Relaxed point defects in MgBeZnTe3 (Cc)

Each is one defect in a periodic cell, named by the atoms that it adds and removes. Nearby atoms may have rearranged, and its site needn't be the most stable one. Unless it was free, the lattice is the bulk crystal's, which may come from another functional.

Li in place of one Be atom (Be15LiMg16Te48Zn16, charge -1), relaxed in r2SCAN+rVV10:
96
Lattice="12.8329 7.4095 0.0067 -12.8329 7.4095 -0.0067 -0.017 7.4095 13.9709" pbc="T T T"
Te -2.232 6.212 0.978
Te -8.664 10.061 1.058
Te 4.249 10.073 1.06
Te -2.229 13.744 1.071
Te -4.176 9.925 1.2
Te 2.328 6.159 1.257
Te 0.052 9.77 1.325
Te 8.753 9.811 1.254
Te 2.37 13.578 1.252
Te -0.091 2.275 1.363
Te -6.496 6.003 1.37
Te 6.274 6.029 1.369
Zn -4.176 4.906 2.076
Be 4.238 4.879 2.08
Mg -0.061 4.97 2.074
Zn -10.617 8.643 2.097
Li -2.137 8.566 2.105
Be 10.681 8.564 2.085
Mg -6.45 8.704 2.069
Zn 2.263 8.674 2.083
Mg 6.388 8.68 2.102
Be 4.277 12.295 2.082
Zn -4.249 12.35 2.077
Mg -0.002 12.386 2.071
Te -8.658 12.164 4.554
Te 4.187 12.168 4.562
Te -2.237 15.872 4.56
Te -4.068 4.959 4.735
Te -2.246 8.445 4.715
Te -10.497 8.662 4.737
Te 2.344 8.663 4.736
Te -4.082 12.352 4.731
Te -0.111 5.116 4.865
Te -6.518 8.818 4.856
Te 6.315 8.816 4.875
Te -0.103 12.515 4.858
Be -2.168 6.235 5.643
Zn 2.2 6.177 5.593
Mg -0.051 9.819 5.587
Be -8.577 9.931 5.569
Zn -4.198 9.863 5.637
Be 4.248 9.934 5.581
Zn 8.625 9.889 5.601
Mg -6.45 13.532 5.553
Mg 6.389 13.544 5.565
Be -2.172 13.634 5.57
Zn 2.204 13.578 5.588
Mg -0.042 17.253 5.569
Te -8.662 10.053 8.047
Te -2.249 13.752 8.049
Te -2.239 6.325 8.105
Te 4.168 10.053 8.056
Te 2.329 6.152 8.234
Te 8.747 9.851 8.241
Te 2.339 13.559 8.223
Te -4.102 9.852 8.271
Te -6.535 13.401 8.324
Te 6.309 13.4 8.34
Te -0.111 17.098 8.344
Te -0.104 9.694 8.366
Mg -0.039 12.379 9.042
Mg -0.035 4.96 9.08
Be -2.172 8.576 9.084
Zn 2.2 8.638 9.103
Mg -6.472 8.671 9.067
Mg 6.366 8.673 9.051
Be -8.59 12.285 9.066
Zn -4.23 12.341 9.087
Be 4.25 12.285 9.073
Zn 8.613 12.338 9.111
Be -2.173 15.981 9.087
Zn 2.202 16.044 9.09
Te -8.658 12.167 11.541
Te 4.17 12.164 11.548
Te -2.245 8.466 11.561
Te -2.255 15.861 11.557
Te 2.323 8.655 11.734
Te -4.108 12.351 11.706
Te 8.738 12.369 11.729
Te 2.335 16.066 11.716
Te -0.094 12.511 11.798
Te -6.551 16.211 11.802
Te 6.299 16.212 11.835
Te -0.111 19.933 11.835
Be -2.174 13.587 12.536
Mg -0.049 9.844 12.566
Zn -4.227 9.872 12.587
Be 4.24 9.929 12.564
Mg -6.461 13.544 12.573
Mg 6.366 13.535 12.575
Zn -10.636 13.575 12.587
Zn 2.195 13.583 12.594
Be 10.658 13.638 12.573
Mg -0.042 17.246 12.573
Zn -4.252 17.291 12.588
Be 4.249 17.341 12.563
